Relaxed point defects in Mn3Fe9Co (P1)

Each is one defect in a periodic cell, named by the atoms that it adds and removes. Nearby atoms may have rearranged, and its site needn't be the most stable one. Unless it was free, the lattice is the bulk crystal's, which may come from another functional.

One Mn vacancy (Co5Fe45Mn14, net moment 147.1 μB), relaxed in r2SCAN:
64
Lattice="4.2024 8.4088 0.0272 4.1566 -4.1727 7.4002 4.1857 -4.2349 -7.4415" pbc="T T T"
Mn 7.387 1.879 -6.848
Mn 6.723 -0.436 -6.278
Fe 5.787 -2.645 -5.684
Fe 5.001 -4.837 -5.103
Fe 6.73 3.64 -5.008
Fe 5.814 1.363 -4.607
Fe 8.353 1.295 -4.516
Fe 7.544 -0.983 -3.99
Fe 5.024 -0.935 -4.046
Co 6.677 -3.233 -3.459
Co 4.185 -3.208 -3.446
Co 5.871 5.2 -3.412
Fe 5.866 -5.51 -2.911
Fe 5.06 2.925 -2.88
Fe 7.572 2.923 -2.866
Fe 4.178 0.643 -2.292
Fe 6.669 0.642 -2.336
Fe 9.188 0.596 -2.277
Fe 3.376 -1.607 -1.809
Fe 5.889 -1.614 -1.81
Fe 5.073 6.801 -1.759
Fe 8.419 -1.681 -1.746
Fe 5.005 -3.87 -1.256
Fe 7.481 -3.93 -1.314
Fe 4.192 4.539 -1.214
Fe 6.697 4.549 -1.218
Fe 6.74 -6.178 -0.639
Fe 3.457 2.302 -0.608
Fe 5.967 2.315 -0.614
Fe 8.481 2.33 -0.629
Mn 8.317 -8.377 -0.033
Mn 9.962 -0.28 0.047
Mn 2.514 0.034 0.001
Mn 5.037 0.029 -0.001
Mn 7.521 0.126 -0.046
Mn 4.166 -2.246 0.539
Mn 6.863 -2.19 0.527
Mn 5.858 6.165 0.585
Mn 8.428 -4.228 1.03
Mn 5.874 -4.516 1.084
Mn 5.019 3.884 1.135
Mn 7.539 3.874 1.122
Fe 7.481 -6.717 1.699
Fe 6.631 1.611 1.748
Fe 9.17 1.582 1.696
Fe 4.117 1.6 1.753
Fe 8.381 -0.661 2.286
Fe 3.32 -0.614 2.341
Fe 5.833 -0.607 2.346
Fe 4.988 -2.885 2.873
Fe 6.681 5.516 2.912
Fe 7.469 -2.858 2.959
Fe 6.669 -5.135 3.401
Fe 5.85 3.251 3.414
Fe 8.38 3.256 3.408
Co 5.008 0.995 3.988
Co 7.538 0.993 3.963
Fe 4.199 -1.274 4.524
Fe 6.698 -1.229 4.551
Fe 5.808 -3.526 5.11
Fe 7.513 4.859 5.113
Fe 6.746 2.593 5.551
Fe 5.805 0.415 6.219
Fe 5.07 -1.84 6.829

One Fe vacancy (Co5Fe44Mn15, net moment 141.5 μB), relaxed in r2SCAN:
64
Lattice="4.2024 8.4088 0.0272 4.1566 -4.1727 7.4002 4.1857 -4.2349 -7.4415" pbc="T T T"
Mn 7.561 1.949 -6.844
Mn 6.684 -0.35 -6.289
Fe 5.867 -2.664 -5.76
Fe 4.96 -4.825 -5.013
Fe 6.694 3.583 -5.035
Fe 5.87 1.303 -4.498
Fe 8.374 1.322 -4.482
Fe 5.03 -0.98 -3.994
Fe 7.543 -0.944 -3.985
Co 4.172 -3.2 -3.408
Co 6.685 -3.205 -3.438
Co 5.877 5.186 -3.38
Fe 5.883 -5.464 -2.875
Fe 5.055 2.927 -2.851
Fe 7.561 2.931 -2.835
Fe 4.254 0.676 -2.342
Fe 6.708 0.654 -2.281
Fe 9.209 0.658 -2.265
Fe 5.893 -1.581 -1.759
Fe 8.395 -1.592 -1.776
Fe 4.968 6.728 -1.781
Mn 3.306 -1.547 -1.605
Fe 4.988 -3.849 -1.222
Fe 7.509 -3.843 -1.24
Fe 4.159 4.483 -1.202
Fe 6.671 4.487 -1.171
Fe 6.779 -6.061 -0.623
Fe 5.914 2.284 -0.553
Fe 8.469 2.315 -0.571
Fe 3.358 2.167 -0.537
Mn 0.274 0.045 0.022
Mn 4.821 0.025 0.03
Mn 7.515 0.042 0.028
Mn 10.139 0.058 0.015
Mn 4.226 -2.315 0.639
Mn 6.701 -2.233 0.583
Mn 9.214 -2.216 0.567
Mn 5.919 6.271 0.578
Mn 5.816 -4.534 1.138
Mn 8.321 -4.491 1.131
Mn 5.015 3.969 1.149
Mn 7.511 3.865 1.178
Fe 7.481 -6.804 1.711
Fe 6.621 1.612 1.786
Fe 9.141 1.601 1.775
Fe 4.165 1.682 1.81
Fe 3.266 -0.54 2.273
Fe 5.783 -0.59 2.354
Fe 8.33 -0.595 2.366
Fe 7.503 -2.871 2.912
Fe 6.703 5.564 2.939
Fe 5.01 -2.883 2.963
Fe 6.676 -5.133 3.437
Fe 5.876 3.3 3.446
Fe 8.378 3.265 3.455
Co 5.004 1.026 4.019
Co 7.497 0.996 4.008
Fe 4.194 -1.232 4.536
Fe 6.698 -1.267 4.567
Fe 5.899 -3.569 5.248
Fe 7.555 4.882 5.189
Fe 6.7 2.626 5.652
Fe 5.833 0.383 6.213
Fe 5.045 -1.782 6.799

One Co vacancy (Co4Fe45Mn15, net moment 142.4 μB), relaxed in r2SCAN:
64
Lattice="4.2024 8.4088 0.0272 4.1566 -4.1727 7.4002 4.1857 -4.2349 -7.4415" pbc="T T T"
Mn 4.275 -4.281 -7.289
Mn 7.493 1.866 -6.937
Mn 6.649 -0.405 -6.34
Fe 5.757 -2.732 -5.683
Fe 6.767 3.598 -5.098
Fe 5.892 1.317 -4.575
Fe 8.412 1.426 -4.585
Fe 5.057 -0.945 -4.077
Fe 7.56 -0.939 -4.062
Fe 4.216 -3.268 -3.576
Co 6.722 -3.179 -3.461
Co 5.879 5.199 -3.468
Fe 5.84 -5.422 -3.031
Fe 5.074 2.94 -2.932
Fe 7.552 2.921 -2.886
Fe 9.213 0.673 -2.352
Fe 4.195 0.658 -2.349
Fe 6.702 0.662 -2.347
Fe 3.394 -1.594 -1.85
Fe 5.88 -1.588 -1.854
Fe 8.406 -1.586 -1.85
Fe 5.077 6.81 -1.798
Fe 5.016 -3.85 -1.29
Fe 7.523 -3.848 -1.291
Fe 4.204 4.537 -1.271
Fe 6.715 4.576 -1.275
Fe 6.778 -6.056 -0.688
Fe 3.467 2.326 -0.656
Fe 8.486 2.343 -0.653
Fe 5.976 2.347 -0.638
Mn 10.114 0.05 -0.051
Mn 2.586 0.054 -0.106
Mn 7.591 0.066 -0.053
Mn 5.081 0.06 -0.044
Mn 4.172 -2.214 0.518
Mn 6.673 -2.214 0.504
Mn 9.183 -2.227 0.496
Mn 5.867 6.214 0.596
Mn 8.311 -4.493 1.047
Mn 5.8 -4.497 1.067
Mn 4.979 3.911 1.116
Mn 7.493 3.896 1.087
Fe 7.39 -6.736 1.623
Fe 4.107 1.615 1.712
Fe 6.618 1.62 1.703
Fe 9.123 1.621 1.688
Fe 3.216 -0.571 2.321
Fe 5.823 -0.581 2.311
Fe 8.34 -0.589 2.29
Fe 7.514 -2.854 2.84
Fe 4.997 -2.856 2.862
Fe 6.722 5.522 2.891
Fe 6.695 -5.129 3.345
Fe 5.873 3.283 3.392
Fe 8.377 3.279 3.386
Co 7.527 1.021 3.945
Co 5.017 1.021 3.953
Fe 4.186 -1.235 4.494
Fe 6.713 -1.243 4.485
Fe 5.832 -3.519 5.051
Fe 7.538 4.881 5.147
Fe 6.719 2.622 5.588
Fe 5.841 0.357 6.143
Fe 5.096 -1.89 6.789
